Relaxed structures: P63mc ZnO(11-20) on P63/mmc K3P(10-10)

2 cells of ZnO(11-20) on 1 of K3P(10-10), with [1-100] along [1-210]; the film is strained by +0.8% and −4.2% in the plane and +1.9% along its normal. The learned potential PET-MAD placed the film on the substrate, for up to three pairs of terminations. DFT then relaxed up to 6 Å on each side of the interface, with the rest of the substrate held and the rest of the film rigid, and the same atoms of each slab alone.

The strained slab of P63mc ZnO(11-20) alone (56 O and 56 Zn atoms), relaxed in r2SCAN+rVV10:
112
Lattice="5.6418 0 0 0 9.967 0 0 0 34.56" pbc="T T F"
O 3.06 1.076 6.571
O 1.062 3.568 6.574
O 3.059 6.06 6.571
O 1.063 8.553 6.574
Zn 1.326 0.419 6.826
Zn 2.797 2.91 6.819
Zn 1.326 5.402 6.825
Zn 2.797 7.894 6.819
Zn 3.967 0.545 8.19
Zn 0.153 3.037 8.191
O 3.917 3.562 8.248
Zn 3.967 5.529 8.19
Zn 0.153 8.021 8.191
O 3.917 8.545 8.249
O 0.203 1.07 8.251
O 0.203 6.054 8.251
Zn 1.129 0.538 9.903
O 3.019 1.056 9.866
Zn 2.991 3.03 9.901
O 1.101 3.547 9.866
Zn 1.13 5.521 9.903
O 3.019 6.039 9.865
Zn 2.992 8.014 9.901
O 1.102 8.53 9.866
Zn 3.937 0.544 11.514
O 0.183 1.062 11.527
Zn 0.183 3.037 11.515
O 3.936 3.552 11.527
Zn 3.937 5.527 11.514
O 0.183 6.045 11.526
Zn 0.183 8.021 11.515
O 3.936 8.535 11.527
Zn 1.113 0.54 13.16
O 3.007 1.056 13.16
Zn 3.003 3.031 13.162
O 1.114 3.549 13.162
Zn 1.113 5.524 13.16
O 3.007 6.039 13.16
Zn 3.003 8.015 13.162
O 1.114 8.532 13.162
Zn 3.934 0.54 14.807
O 0.186 1.056 14.806
Zn 0.183 3.031 14.809
O 3.935 3.549 14.808
Zn 3.934 5.524 14.807
O 0.186 6.039 14.806
Zn 0.183 8.015 14.809
O 3.935 8.532 14.808
Zn 1.113 0.54 16.453
O 3.007 1.056 16.453
Zn 3.003 3.031 16.455
O 1.114 3.549 16.455
Zn 1.113 5.524 16.453
O 3.007 6.039 16.453
Zn 3.003 8.015 16.455
O 1.114 8.532 16.455
Zn 3.934 0.54 18.1
O 0.186 1.056 18.1
Zn 0.183 3.031 18.102
O 3.935 3.549 18.102
Zn 3.934 5.524 18.1
O 0.186 6.039 18.1
Zn 0.183 8.015 18.102
O 3.935 8.532 18.102
Zn 1.113 0.54 19.747
O 3.007 1.056 19.746
Zn 3.003 3.031 19.748
O 1.114 3.549 19.748
Zn 1.113 5.524 19.747
O 3.007 6.039 19.746
Zn 3.003 8.015 19.748
O 1.114 8.532 19.748
Zn 3.934 0.54 21.393
O 0.186 1.056 21.393
Zn 0.183 3.031 21.395
O 3.935 3.549 21.395
Zn 3.934 5.524 21.393
O 0.186 6.039 21.393
Zn 0.183 8.015 21.395
O 3.935 8.532 21.395
Zn 1.113 0.54 23.04
O 3.007 1.056 23.039
Zn 3.003 3.031 23.042
O 1.114 3.549 23.041
Zn 1.113 5.524 23.04
O 3.007 6.039 23.039
Zn 3.003 8.015 23.042
O 1.114 8.532 23.041
Zn 3.952 0.53 24.66
O 0.2 1.049 24.693
Zn 0.168 3.023 24.663
O 3.921 3.539 24.694
Zn 3.952 5.513 24.66
O 0.2 6.032 24.693
Zn 0.168 8.006 24.663
O 3.921 8.523 24.694
O 3.023 1.063 26.311
O 1.096 3.554 26.315
O 3.023 6.046 26.311
O 1.096 8.537 26.315
Zn 1.146 0.538 26.37
Zn 2.973 3.03 26.369
Zn 1.146 5.521 26.37
Zn 2.973 8.013 26.369
Zn 4.147 0.41 27.736
Zn 5.617 2.904 27.745
Zn 4.147 5.394 27.736
Zn 5.617 7.887 27.745
O 0.239 1.07 27.989
O 3.882 3.56 27.988
O 0.239 6.054 27.989
O 3.882 8.543 27.988
